Relaxed point defects in SbBiMg4Cu6O12 (P-31m)

Each is one defect in a periodic cell, named by the atoms that it adds and removes. Nearby atoms may have rearranged, and its site needn't be the most stable one. Unless it was free, the lattice is the bulk crystal's, which may come from another functional.

Mg in place of one Sb atom (Bi4Cu24Mg17O48Sb3, charge -2, atomic moments summing to 1 μB), loosely relaxed in r2SCAN+rVV10:
96
Lattice="10.7789 0 0 5.3894 9.3348 0 0 0 11.4805" pbc="T T T"
Mg 8.168 1.508 0
Mg 10.776 3.014 -0.001
Mg 5.39 3.11 0
Sb 2.692 4.663 -0.001
Sb 8.084 4.666 -0.001
Mg 10.778 6.22 0
Mg 5.391 6.317 0.002
Mg 8 7.823 0.002
Mg 13.557 7.824 0
Mg 5.389 9.333 0.001
O 4.536 1.498 1.01
O 9.869 1.573 1.048
O 1.845 3.191 1.026
O 7.213 3.172 1.008
O 4.42 4.653 1.011
O 9.813 4.673 1.008
O 7.236 6.133 1.032
O 12.6 6.155 1.01
O 4.478 7.754 1.048
O 9.926 7.832 1.01
O 7.212 9.333 1.048
O 12.479 9.331 1.026
Cu 1.81 0.004 2.826
Cu 4.503 1.526 2.843
Cu 9.876 1.566 2.829
Cu 1.798 3.112 2.85
Cu 7.209 3.128 2.842
Cu 4.455 4.666 2.844
Cu 9.85 4.656 2.842
Cu 12.596 6.199 2.843
Cu 9.898 7.807 2.843
Cu 15.26 7.767 2.827
Cu 12.574 9.333 2.85
Cu 7.206 6.186 2.856
O 1.861 0 4.66
O 4.462 1.606 4.667
O 9.848 1.61 4.663
O 1.768 3.059 4.67
O 7.157 3.061 4.668
O 4.548 4.666 4.668
O 9.936 4.667 4.668
O 7.157 6.273 4.674
O 12.545 6.274 4.668
O 4.457 7.722 4.661
O 9.852 7.729 4.668
O 12.633 9.333 4.671
Bi 5.394 0 5.74
Mg 2.687 1.552 5.741
Mg 8.09 1.55 5.74
Mg 5.39 3.11 5.74
Mg 10.78 3.103 5.739
Bi 8.081 4.671 5.741
Bi 13.468 4.661 5.74
Mg 5.391 6.229 5.74
Mg 10.778 6.221 5.74
Mg 8.076 7.78 5.74
Mg 13.479 7.782 5.741
Bi 5.39 9.334 5.742
O 0.93 1.61 6.821
O 6.317 1.605 6.814
O 3.624 3.058 6.813
O 9.011 3.06 6.804
O 6.229 4.665 6.815
O 11.617 4.667 6.813
O 3.621 6.271 6.807
O 9.012 6.273 6.815
O 6.319 7.722 6.819
O 11.706 7.726 6.814
O 8.926 9.333 6.807
O 14.307 9.333 6.822
Cu 6.271 1.524 8.637
Cu 3.573 3.134 8.637
Cu 8.965 3.14 8.623
Cu 6.314 4.678 8.64
Cu 11.712 4.665 8.636
Cu 3.591 6.215 8.63
Cu 8.958 6.207 8.64
Cu 11.664 7.806 8.637
Cu 8.989 9.331 8.629
Cu 11.683 1.569 8.655
Cu 6.292 7.764 8.653
Cu 14.357 9.332 8.656
O 0.909 1.576 10.433
O 8.932 3.196 10.448
O 6.299 7.757 10.434
O 14.346 9.333 10.434
O 6.243 1.5 10.469
O 3.569 3.175 10.47
O 6.355 4.658 10.474
O 11.746 4.677 10.469
O 3.544 6.137 10.455
O 8.955 6.16 10.473
O 11.632 7.831 10.47
O 9.079 9.333 10.454
Mg 2.611 1.506 11.479
Sb 10.78 9.333 11.478

Bi in place of one O atom (Bi5Cu24Mg16O47Sb4, charge +1), loosely relaxed in r2SCAN+rVV10:
96
Lattice="10.7789 0 0 5.3894 9.3348 0 0 0 11.4805" pbc="T T T"
Mg 2.681 1.559 0.014
Mg 8.069 7.766 0.015
Sb 10.785 9.329 0
O 9.888 1.488 0.976
O 1.832 3.169 1.035
O 7.231 3.172 0.998
O 4.428 4.671 1.013
O 9.818 4.654 1.009
O 7.221 6.155 1.035
O 12.617 6.15 1
O 15.278 7.834 0.98
O 12.493 9.331 1.046
O 4.549 1.501 1.059
O 9.938 7.82 1.055
O 7.037 9.329 1.109
Cu 9.801 1.602 2.803
Cu 7.215 3.156 2.821
Cu 4.492 4.639 2.838
Cu 9.888 4.697 2.835
Cu 12.585 6.163 2.823
Cu 15.198 7.724 2.805
Cu 7.083 0.005 2.907
Cu 4.949 2.053 2.875
Cu 1.832 3.109 2.875
Cu 7.219 6.229 2.872
Cu 10.303 7.291 2.874
Cu 6.287 9.327 2.941
Bi 3.486 0.021 3.31
O 9.781 1.715 4.594
O 7.137 3.09 4.617
O 4.558 4.635 4.645
O 9.95 4.712 4.642
O 12.524 6.252 4.618
O 15.169 7.625 4.595
O 7.15 0.007 4.717
O 4.334 1.584 4.672
O 1.808 3.02 4.691
O 7.196 6.322 4.688
O 9.716 7.772 4.67
Bi 0.078 0.005 5.536
Mg 8.106 1.543 5.707
Mg 10.772 3.112 5.708
Bi 8.101 4.647 5.732
Bi 13.488 4.695 5.735
Mg 5.381 6.23 5.708
Mg 13.493 7.801 5.705
Mg 5.425 3.137 5.777
Mg 10.812 6.208 5.778
Mg 2.683 1.722 6.061
Mg 8.071 7.624 6.053
Bi 5.46 0.005 6.245
O 9.073 0.004 6.699
O 3.136 0.004 6.841
O 11.614 1.637 6.802
O 9.049 3.096 6.792
O 11.653 4.609 6.795
O 6.269 4.736 6.794
O 3.658 6.25 6.793
O 6.223 7.705 6.8
O 6.501 1.869 6.889
O 3.71 3.169 6.867
O 9.094 6.178 6.864
O 11.889 7.476 6.886
Cu 14.53 9.329 8.541
Cu 11.579 1.505 8.616
Cu 8.992 3.157 8.611
Cu 11.717 4.647 8.616
Cu 6.323 4.695 8.616
Cu 3.602 6.188 8.613
Cu 6.191 7.813 8.615
Cu 6.389 1.749 8.683
Cu 3.666 3.225 8.676
Cu 9.042 6.11 8.674
Cu 11.789 7.585 8.683
Cu 8.693 9.333 8.679
O 14.443 9.329 10.413
O 0.869 1.484 10.47
O 6.248 1.5 10.496
O 3.564 3.154 10.504
O 8.946 3.183 10.459
O 11.758 4.645 10.466
O 6.367 4.68 10.467
O 3.557 6.144 10.461
O 8.952 6.172 10.503
O 6.258 7.839 10.469
O 11.642 7.826 10.497
O 9.023 9.331 10.525
Mg 8.078 1.549 11.449
Sb 16.15 9.328 11.441
Mg 5.398 3.121 11.456
Mg 10.778 3.105 11.46
Sb 2.7 4.656 11.474
Sb 8.089 4.67 11.473
Mg 5.389 6.22 11.462
Mg 10.787 6.205 11.454
Mg 13.468 7.776 11.453

Bi in place of one O atom (Bi5Cu24Mg16O47Sb4, charge +3), loosely relaxed in r2SCAN+rVV10:
96
Lattice="10.7789 0 0 5.3894 9.3348 0 0 0 11.4805" pbc="T T T"
Mg 5.372 3.089 0.04
Sb 8.071 4.613 0.007
Sb 2.689 4.656 0.006
O 9.884 1.458 1.008
O 7.21 3.127 1.032
O 9.792 4.625 1.033
O 4.404 4.656 1.043
O 7.199 6.107 1.043
O 12.599 6.143 1.026
O 9.93 7.801 1.044
O 15.282 7.821 0.988
O 12.493 9.307 1.01
O 4.489 1.436 1.058
O 1.829 3.166 1.067
O 7.066 9.333 1.084
Cu 1.082 1.247 2.505
Cu 9.579 1.617 2.833
Cu 4.474 7.742 2.814
Cu 12.53 9.33 2.845
Cu 4.378 1.471 2.886
Cu 7.223 3.114 2.857
Cu 1.938 3.358 2.909
Cu 4.458 4.719 2.868
Cu 9.861 4.674 2.859
Cu 7.099 5.977 2.878
Cu 12.585 6.201 2.857
Cu 10.341 7.604 2.869
Bi 7.884 8.471 3.151
O 9.781 1.716 4.621
O 4.441 7.672 4.608
O 7.198 0.024 4.659
O 4.356 1.572 4.701
O 1.837 3.098 4.711
O 7.137 3.07 4.662
O 4.555 4.699 4.676
O 9.95 4.705 4.667
O 12.541 6.304 4.667
O 7.223 6.359 4.697
O 9.778 7.769 4.69
Bi 0.112 0.029 5.543
Mg 5.404 3.155 5.738
Mg 13.521 7.831 5.73
Bi 5.391 0.031 5.791
Mg 8.118 1.548 5.769
Mg 10.794 3.121 5.756
Bi 8.118 4.627 5.764
Bi 13.501 4.745 5.789
Mg 10.811 6.215 5.771
Mg 5.389 6.268 5.773
Mg 2.744 1.726 6.001
Mg 8.12 7.636 6.223
O 9.092 0.018 6.706
O 3.481 0.03 6.822
O 6.309 1.636 6.824
O 11.723 1.643 6.819
O 9.027 3.056 6.827
O 6.272 4.704 6.814
O 11.659 4.679 6.831
O 14.405 6.329 6.836
O 6.284 7.736 6.848
O 11.709 7.758 6.811
O 3.718 3.191 6.872
O 9.126 6.149 6.895
Cu 14.54 9.325 8.541
Cu 11.632 1.499 8.63
Cu 6.189 1.581 8.644
Cu 8.979 3.131 8.639
Cu 6.286 4.629 8.638
Cu 11.71 4.657 8.65
Cu 3.588 6.202 8.646
Cu 6.207 7.825 8.65
Cu 11.634 7.786 8.627
Cu 3.547 0.032 8.663
Cu 3.694 3.224 8.685
Cu 9.059 6.036 8.696
O 14.425 9.308 10.404
O 0.854 1.46 10.489
O 6.196 1.481 10.484
O 8.934 3.137 10.477
O 3.559 3.155 10.514
O 6.349 4.632 10.487
O 11.747 4.626 10.49
O 3.547 6.138 10.48
O 8.943 6.113 10.513
O 6.256 7.815 10.491
O 11.607 7.811 10.467
O 9.023 9.297 10.503
Mg 2.694 1.546 11.438
Mg 8.05 1.522 11.422
Mg 8.081 7.716 11.397
Mg 13.448 7.754 11.445
Sb 16.116 9.296 11.429
Mg 10.762 3.092 11.469
Mg 5.372 6.188 11.471
Mg 10.775 6.174 11.477
Sb 10.766 9.305 11.479

Bi in place of one O atom (Bi5Cu24Mg16O47Sb4, charge -1), loosely relaxed in r2SCAN+rVV10:
96
Lattice="10.7789 0 0 5.3894 9.3348 0 0 0 11.4805" pbc="T T T"
Sb 5.472 9.331 0.27
O 4.575 1.541 0.97
O 9.833 1.632 1.032
O 1.922 3.178 0.966
O 7.254 3.175 0.952
O 4.477 4.666 0.957
O 9.865 4.659 0.957
O 7.311 6.146 0.965
O 12.64 6.148 0.953
O 4.446 7.693 1.037
O 9.961 7.783 0.967
O 12.5 9.331 1.033
Cu 0.939 0.002 2.687
Cu 4.961 2.197 2.795
Cu 1.818 3.148 2.803
Cu 7.254 3.165 2.784
Cu 9.872 4.629 2.798
Cu 4.481 4.7 2.799
Cu 7.205 6.185 2.802
Cu 12.614 6.156 2.784
Cu 10.301 7.129 2.794
Cu 7.087 0.008 2.889
Cu 9.801 1.672 2.858
Cu 15.201 7.663 2.864
Bi 3.606 0.012 3.154
O 1.897 0.007 4.443
O 4.357 1.609 4.559
O 9.753 1.704 4.641
O 7.101 3.1 4.579
O 12.504 3.064 4.613
O 4.496 4.652 4.609
O 9.886 4.694 4.609
O 12.486 6.24 4.58
O 7.111 6.278 4.611
O 15.142 7.64 4.646
O 9.737 7.738 4.558
O 7.149 0.006 4.688
Mg 8.033 1.557 5.696
Mg 5.357 3.12 5.689
Mg 10.728 3.113 5.701
Bi 8.032 4.674 5.695
Bi 13.423 4.67 5.697
Mg 5.337 6.229 5.705
Mg 10.744 6.225 5.693
Mg 13.421 7.786 5.695
Mg 2.577 1.59 5.828
Mg 7.964 7.755 5.825
Bi 10.677 0.005 5.93
Bi 5.406 0.004 6.182
O 3.619 3.081 6.743
O 6.194 4.68 6.749
O 9.004 6.264 6.741
O 6.397 1.874 6.844
O 8.981 3.12 6.768
O 11.582 4.663 6.75
O 14.369 6.224 6.771
O 11.785 7.47 6.843
O 3.168 0.004 6.866
O 8.717 0.002 6.916
O 11.675 1.824 6.92
O 6.282 7.523 6.92
Cu 6.367 1.737 8.637
Cu 8.983 3.141 8.578
Cu 3.643 3.182 8.552
Cu 6.321 4.683 8.568
Cu 11.708 4.652 8.569
Cu 3.583 6.196 8.582
Cu 9.014 6.155 8.551
Cu 11.773 7.595 8.638
Cu 11.683 1.594 8.715
Cu 6.3 7.734 8.717
Cu 8.7 9.332 8.673
Cu 14.4 9.332 8.72
O 3.647 3.225 10.394
O 8.989 3.156 10.418
O 11.805 4.637 10.42
O 6.416 4.688 10.42
O 9.035 6.102 10.393
O 3.599 6.172 10.422
O 6.299 1.482 10.454
O 11.69 7.844 10.456
O 9.019 9.331 10.529
O 0.947 1.458 10.571
O 6.337 7.868 10.572
O 14.576 9.328 10.573
Mg 2.793 1.674 11.321
Mg 8.182 7.652 11.321
Mg 8.132 1.535 11.449
Mg 5.456 3.135 11.392
Mg 10.823 3.086 11.445
Sb 8.141 4.639 11.42
Sb 2.751 4.687 11.422
Mg 5.434 6.239 11.447
Mg 10.845 6.19 11.39
Mg 13.521 7.79 11.456
Sb 10.816 9.33 11.461

Bi in place of one O atom (Bi5Cu24Mg16O47Sb4, charge -3), loosely relaxed in r2SCAN+rVV10:
96
Lattice="10.7789 0 0 5.3894 9.3348 0 0 0 11.4805" pbc="T T T"
Mg 13.527 7.779 -0.001
Sb 0.088 0.005 0.237
O 4.558 1.512 0.911
O 1.913 3.166 0.927
O 7.221 3.153 0.945
O 4.474 4.656 0.939
O 9.851 4.663 0.947
O 7.304 6.136 0.915
O 9.95 7.799 0.92
O 9.821 1.643 1.024
O 12.623 6.163 0.951
O 12.502 9.33 0.976
O 4.465 7.719 1.086
Bi 7.748 9.101 2.608
Cu 7.139 0.002 2.82
Cu 4.56 1.625 2.784
Cu 9.474 1.917 2.829
Cu 1.819 2.909 2.756
Cu 7.142 3.057 2.785
Cu 4.593 4.667 2.768
Cu 9.905 4.663 2.785
Cu 12.539 6.294 2.784
Cu 7.172 6.371 2.756
Cu 10.127 7.62 2.792
Cu 15.239 7.732 2.94
Cu 11.017 0.496 3.76
O 1.707 2.902 4.539
O 4.668 4.681 4.542
O 7.168 6.343 4.547
O 4.435 1.565 4.601
O 7.1 2.947 4.569
O 10.015 4.655 4.566
O 12.48 6.413 4.561
O 9.829 7.75 4.594
O 12.603 9.333 4.627
O 9.748 1.639 4.653
O 15.262 7.813 4.747
O 7.242 9.315 4.753
Mg 8.046 1.532 5.729
Mg 5.37 3.114 5.651
Mg 10.776 3.101 5.708
Bi 8.064 4.647 5.713
Bi 13.457 4.661 5.666
Mg 5.393 6.217 5.689
Mg 10.772 6.206 5.658
Mg 13.456 7.785 5.708
Bi 10.766 9.326 5.726
Mg 2.669 1.574 5.76
Mg 8.07 7.729 5.762
Bi 16.088 9.271 6.438
O 6.255 1.625 6.765
O 3.696 2.984 6.76
O 9.027 2.959 6.799
O 6.116 4.603 6.792
O 11.517 4.71 6.788
O 9.096 6.325 6.761
O 14.425 6.355 6.796
O 11.649 7.701 6.77
O 8.9 9.317 6.793
O 11.835 1.85 6.91
O 6.463 7.439 6.926
O 13.929 9.321 6.979
Cu 3.7 3.122 8.544
Cu 9.109 6.184 8.545
Cu 6.262 1.579 8.573
Cu 8.991 3.068 8.585
Cu 6.231 4.614 8.581
Cu 11.66 4.706 8.576
Cu 14.394 6.266 8.59
Cu 11.675 7.734 8.579
Cu 8.961 9.33 8.607
Cu 1.018 1.737 8.699
Cu 6.395 7.559 8.719
Cu 14.214 9.314 8.767
O 6.283 1.473 10.416
O 8.978 3.138 10.42
O 3.647 3.234 10.383
O 6.397 4.661 10.419
O 11.794 4.657 10.422
O 9.05 6.07 10.379
O 3.595 6.188 10.435
O 11.682 7.84 10.424
O 0.928 1.511 10.517
O 6.31 7.813 10.531
O 9.017 9.321 10.476
O 14.556 9.316 10.585
Mg 8.172 7.623 11.218
Mg 2.779 1.678 11.262
Mg 8.12 1.535 11.432
Mg 5.438 3.124 11.397
Mg 10.814 3.1 11.441
Sb 8.125 4.619 11.414
Sb 2.742 4.692 11.422
Mg 10.837 6.188 11.403
Sb 10.81 9.323 11.423
Mg 5.42 6.229 11.461

Bi in place of one Cu atom (Bi5Cu23Mg16O48Sb4, charge +2), loosely relaxed in r2SCAN+rVV10:
96
Lattice="10.7789 0 0 5.3894 9.3348 0 0 0 11.4805" pbc="T T T"
Mg 10.759 3.108 0.002
Mg 5.383 6.22 0.008
Mg 13.467 7.77 0.001
O 1.728 0.001 0.97
O 4.529 1.482 1.028
O 9.908 1.486 1.023
O 1.842 3.148 1.009
O 7.218 3.172 1.01
O 4.411 4.652 1.011
O 9.803 4.668 1.012
O 12.593 6.143 1.019
O 7.228 6.157 1.017
O 9.903 7.843 1.021
O 15.296 7.837 1.024
O 12.495 9.333 1.021
Cu 5.041 1.865 2.849
Cu 7.219 3.153 2.842
Cu 12.586 3.152 2.843
Cu 4.474 4.618 2.841
Cu 9.834 4.69 2.843
Cu 12.547 6.165 2.846
Cu 9.912 7.704 2.848
Cu 7.154 0.02 2.852
Bi 2.716 0.506 2.868
Cu 9.828 1.505 2.85
Cu 7.219 6.139 2.851
Cu 15.221 7.812 2.854
O 4.434 1.554 4.636
O 9.83 1.579 4.66
O 1.775 3.02 4.659
O 7.132 3.057 4.655
O 4.518 4.642 4.655
O 9.91 4.66 4.656
O 12.514 6.246 4.655
O 7.154 6.262 4.663
O 9.821 7.738 4.662
O 15.217 7.727 4.663
O 7.221 9.33 4.743
O 12.599 9.326 4.664
Mg 8.058 1.553 5.741
Mg 10.748 3.097 5.72
Bi 8.061 4.654 5.747
Bi 13.457 4.659 5.743
Mg 5.37 6.21 5.722
Mg 10.756 6.198 5.748
Mg 13.446 7.758 5.737
Mg 5.371 3.109 5.754
Mg 8.056 7.752 5.801
Bi 10.783 9.317 5.778
Bi 16.107 9.321 5.772
Mg 2.658 1.556 5.915
O 6.289 1.603 6.807
O 11.634 1.601 6.824
O 3.618 3.07 6.812
O 8.987 3.058 6.8
O 11.612 4.634 6.799
O 6.215 4.666 6.803
O 8.998 6.25 6.809
O 14.378 6.254 6.8
O 6.272 7.717 6.815
O 11.683 7.703 6.809
O 8.933 9.311 6.832
O 14.257 9.323 6.819
Cu 6.261 1.531 8.627
Cu 11.537 1.568 8.633
Cu 8.972 3.137 8.621
Cu 3.606 3.194 8.622
Cu 11.687 4.625 8.622
Cu 6.302 4.685 8.623
Cu 8.969 6.175 8.625
Cu 14.347 6.189 8.625
Cu 6.217 7.769 8.633
Cu 11.654 7.784 8.631
Cu 9.066 9.287 8.639
Cu 14.356 9.325 8.637
O 6.248 1.496 10.468
O 11.592 1.497 10.462
O 3.562 3.185 10.455
O 8.939 3.175 10.465
O 11.748 4.645 10.468
O 6.353 4.678 10.464
O 8.948 6.157 10.463
O 14.327 6.161 10.471
O 6.227 7.836 10.47
O 11.636 7.829 10.475
O 9.064 9.327 10.471
O 14.418 9.329 10.476
Mg 2.673 1.572 11.302
Mg 5.391 3.122 11.444
Mg 8.069 7.758 11.421
Mg 8.079 1.559 11.469
Sb 8.077 4.666 11.467
Sb 13.47 4.669 11.469
Mg 10.774 6.208 11.456
Sb 10.793 9.33 11.463
Sb 16.138 9.327 11.475

Bi in place of one Mg atom (Bi5Cu24Mg15O48Sb4, charge +1), loosely relaxed in r2SCAN+rVV10:
96
Lattice="10.7789 0 0 5.3894 9.3348 0 0 0 11.4805" pbc="T T T"
Mg 10.778 3.111 -0.001
Sb 2.705 4.67 0.001
O 7.115 -0.001 1.004
O 4.527 1.492 1.005
O 9.908 1.487 0.99
O 1.842 3.168 0.988
O 7.216 3.178 1.01
O 4.429 4.666 1.002
O 9.809 4.675 0.989
O 7.219 6.165 1.001
O 12.619 6.164 1.01
O 4.524 7.834 1.001
O 9.917 7.842 1.007
O 7.114 9.325 1.01
Cu 9.768 1.384 2.803
Cu 4.513 1.526 2.839
Cu 1.996 3.104 2.802
Cu 7.186 3.135 2.842
Cu 4.508 4.666 2.832
Cu 9.783 4.834 2.803
Cu 7.174 6.238 2.83
Cu 12.603 6.218 2.843
Cu 4.487 7.76 2.831
Cu 9.898 7.815 2.841
Cu 7.167 9.316 2.843
Cu 12.546 9.329 2.838
O 9.734 1.411 4.609
O 1.995 3.057 4.609
O 4.624 4.667 4.646
O 9.828 4.864 4.609
O 7.118 6.334 4.645
O 4.429 7.662 4.646
O 1.842 0.002 4.658
O 4.49 1.596 4.658
O 7.167 3.069 4.657
O 12.551 6.26 4.658
O 9.849 7.756 4.661
O 12.615 9.316 4.657
Bi 5.394 0.002 5.737
Mg 2.767 1.513 5.738
Mg 8.013 1.512 5.738
Mg 5.39 3.089 5.736
Bi 10.781 3.109 5.74
Bi 2.811 4.73 5.739
Bi 7.97 4.736 5.74
Mg 5.391 6.221 5.736
Mg 10.78 6.304 5.737
Mg 8.103 7.786 5.737
Mg 13.457 7.788 5.737
Bi 5.388 9.202 5.741
O 8.937 0.002 6.815
O 6.292 1.597 6.814
O 3.615 3.068 6.815
O 6.158 4.668 6.826
O 3.661 6.334 6.826
O 9.01 6.259 6.816
O 6.351 7.662 6.826
O 11.713 7.756 6.813
O 8.948 9.315 6.811
O 1.046 1.408 6.869
O 8.784 3.055 6.867
O 11.731 4.864 6.869
Cu 6.269 1.534 8.634
Cu 3.601 3.132 8.629
Cu 6.273 4.67 8.641
Cu 3.601 6.239 8.641
Cu 8.958 6.216 8.631
Cu 6.293 7.76 8.642
Cu 11.662 7.814 8.633
Cu 9.023 9.33 8.631
Cu 14.395 9.319 8.63
Cu 0.998 1.388 8.675
Cu 8.777 3.099 8.673
Cu 11.772 4.84 8.676
O 3.665 0 10.466
O 0.869 1.49 10.489
O 6.253 1.494 10.469
O 3.563 3.179 10.462
O 8.937 3.169 10.486
O 6.354 4.668 10.472
O 11.75 4.677 10.491
O 3.559 6.166 10.472
O 8.939 6.166 10.463
O 6.254 7.837 10.471
O 11.64 7.841 10.468
O 14.445 9.327 10.462
Sb 5.39 0.001 11.476
Mg 2.701 1.552 11.477
Mg 8.079 1.552 11.477
Mg 5.389 3.108 11.477
Sb 8.079 4.672 11.477
Mg 5.39 6.223 11.476
Mg 10.778 6.23 11.479
Mg 8.087 7.78 11.476
Mg 13.471 7.78 11.475
Sb 5.389 9.327 11.479

Bi in place of one Sb atom (Bi5Cu24Mg16O48Sb3, charge -2), loosely relaxed in r2SCAN+rVV10:
96
Lattice="10.7789 0 0 5.3894 9.3348 0 0 0 11.4805" pbc="T T T"
Mg 2.723 1.569 0
Mg 8.056 1.57 0.001
Mg 5.389 3.11 0
Mg 10.779 3.143 0.001
Sb 2.696 4.666 0.001
Mg 5.39 6.19 0.001
Mg 10.779 6.221 0
Mg 8.111 7.76 0
Mg 13.446 7.761 0
O 4.555 1.505 1.012
O 1.845 3.191 1.024
O 7.195 3.19 1.014
O 4.419 4.635 1.012
O 9.806 4.697 1.014
O 7.234 6.137 1.024
O 12.586 6.142 1.012
O 9.943 7.824 1.011
O 12.48 9.332 1.024
O 9.792 1.708 1.06
O 4.402 7.623 1.065
O 7.364 9.334 1.064
Cu 1.98 0 2.864
Cu 4.51 1.556 2.852
Cu 9.792 1.707 2.859
Cu 7.178 3.145 2.854
Cu 1.828 3.154 2.855
Cu 4.476 4.644 2.851
Cu 9.851 4.688 2.855
Cu 7.213 6.176 2.855
Cu 12.566 6.206 2.851
Cu 15.177 7.619 2.864
Cu 9.905 7.777 2.851
Cu 12.523 9.329 2.855
O 4.472 1.613 4.67
O 9.812 1.673 4.659
O 1.775 3.07 4.664
O 7.146 3.066 4.673
O 4.55 4.654 4.669
O 9.939 4.678 4.673
O 7.164 6.259 4.667
O 12.535 6.267 4.67
O 4.422 7.657 4.664
O 9.861 7.72 4.669
O 7.325 9.333 4.664
O 12.621 9.332 4.664
Mg 2.694 1.554 5.741
Mg 8.085 1.555 5.737
Mg 5.388 3.111 5.74
Mg 10.778 3.109 5.737
Bi 2.698 4.67 5.74
Bi 8.086 4.663 5.743
Mg 5.387 6.223 5.742
Mg 10.779 6.223 5.74
Mg 8.084 7.78 5.742
Mg 13.474 7.778 5.741
Bi 5.389 9.333 5.742
Bi 10.773 9.333 5.741
O 3.545 0 6.819
O 8.84 0.001 6.817
O 6.307 1.612 6.81
O 11.746 1.679 6.817
O 3.632 3.066 6.81
O 9.005 3.072 6.815
O 6.229 4.655 6.807
O 11.618 4.678 6.809
O 9.021 6.267 6.808
O 14.393 6.263 6.818
O 6.357 7.657 6.82
O 11.695 7.72 6.81
Cu 3.648 0.001 8.627
Cu 8.793 0.002 8.617
Cu 6.264 1.553 8.629
Cu 11.768 1.719 8.618
Cu 3.602 3.128 8.629
Cu 8.957 3.152 8.626
Cu 6.315 4.644 8.626
Cu 11.691 4.684 8.629
Cu 8.988 6.188 8.626
Cu 14.341 6.175 8.626
Cu 6.379 7.618 8.619
Cu 11.655 7.777 8.629
O 0.987 1.709 10.417
O 6.379 7.618 10.417
O 14.191 9.333 10.417
O 6.224 1.507 10.469
O 3.582 3.188 10.468
O 8.935 3.191 10.458
O 6.362 4.634 10.466
O 11.75 4.695 10.469
O 3.545 6.139 10.457
O 8.973 6.141 10.466
O 11.614 7.825 10.468
O 9.077 9.333 10.457
Sb 8.084 4.665 11.479
Bi 5.39 9.327 11.478
Sb 10.778 9.332 11.479

Sb in place of one O atom (Bi4Cu24Mg16O47Sb5, charge +1), loosely relaxed in r2SCAN+rVV10:
96
Lattice="10.7789 0 0 5.3894 9.3348 0 0 0 11.4805" pbc="T T T"
Mg 2.682 1.552 0.028
Mg 8.071 7.776 0.028
O 4.559 1.52 1.024
O 9.894 1.489 0.974
O 1.833 3.172 1.033
O 7.23 3.175 0.994
O 4.431 4.668 1.004
O 9.821 4.659 1.002
O 12.618 6.15 0.996
O 7.222 6.155 1.033
O 9.949 7.808 1.023
O 15.283 7.837 0.977
O 7.028 9.329 1.082
O 12.484 9.332 1.067
Cu 9.858 1.581 2.799
Cu 4.907 1.999 2.839
Cu 7.181 3.158 2.814
Cu 4.499 4.61 2.828
Cu 9.898 4.723 2.826
Cu 12.556 6.157 2.816
Cu 10.287 7.341 2.839
Cu 15.253 7.753 2.8
Cu 7.032 0.002 2.934
Cu 1.825 3.101 2.872
Cu 7.216 6.234 2.87
Cu 6.457 9.331 2.973
Sb 3.56 0.01 3.497
O 9.782 1.709 4.586
O 7.125 3.087 4.611
O 4.559 4.615 4.635
O 9.95 4.729 4.634
O 12.514 6.253 4.613
O 15.169 7.631 4.585
O 7.101 0.005 4.748
O 4.3 1.511 4.667
O 1.808 3.013 4.691
O 7.197 6.328 4.687
O 9.688 7.839 4.668
Bi 0.071 0.002 5.543
Mg 8.102 1.544 5.693
Mg 10.765 3.112 5.698
Bi 8.098 4.647 5.72
Bi 13.485 4.694 5.724
Mg 5.375 6.228 5.694
Mg 13.49 7.798 5.692
Mg 5.433 3.146 5.788
Mg 10.821 6.196 5.791
Mg 2.654 1.718 6.079
Mg 8.042 7.625 6.076
Bi 5.476 0.004 6.356
O 9.057 0.003 6.693
O 3.12 0.002 6.845
O 11.594 1.646 6.807
O 9.047 3.103 6.784
O 11.655 4.599 6.792
O 6.27 4.745 6.79
O 3.658 6.241 6.786
O 6.201 7.692 6.806
O 6.513 1.887 6.891
O 3.713 3.155 6.854
O 9.096 6.187 6.852
O 11.901 7.457 6.889
Cu 14.514 9.329 8.538
Cu 11.565 1.519 8.617
Cu 8.995 3.156 8.608
Cu 11.723 4.633 8.613
Cu 6.324 4.717 8.613
Cu 3.616 6.193 8.61
Cu 6.168 7.787 8.618
Cu 6.418 1.76 8.687
Cu 3.657 3.228 8.667
Cu 9.033 6.11 8.665
Cu 11.816 7.576 8.688
Cu 8.68 9.334 8.682
O 14.44 9.33 10.411
O 0.871 1.49 10.463
O 6.266 1.497 10.492
O 3.56 3.157 10.493
O 8.946 3.185 10.457
O 11.758 4.645 10.461
O 6.368 4.684 10.462
O 3.558 6.145 10.46
O 8.948 6.173 10.493
O 6.258 7.835 10.464
O 11.657 7.832 10.494
O 9.027 9.332 10.518
Mg 5.402 3.121 11.439
Mg 10.79 6.207 11.437
Sb 16.152 9.33 11.434
Mg 8.083 1.547 11.459
Mg 10.78 3.103 11.458
Sb 2.699 4.656 11.47
Sb 8.089 4.672 11.469
Mg 5.391 6.224 11.462
Mg 13.472 7.781 11.463
Sb 10.788 9.332 11.475
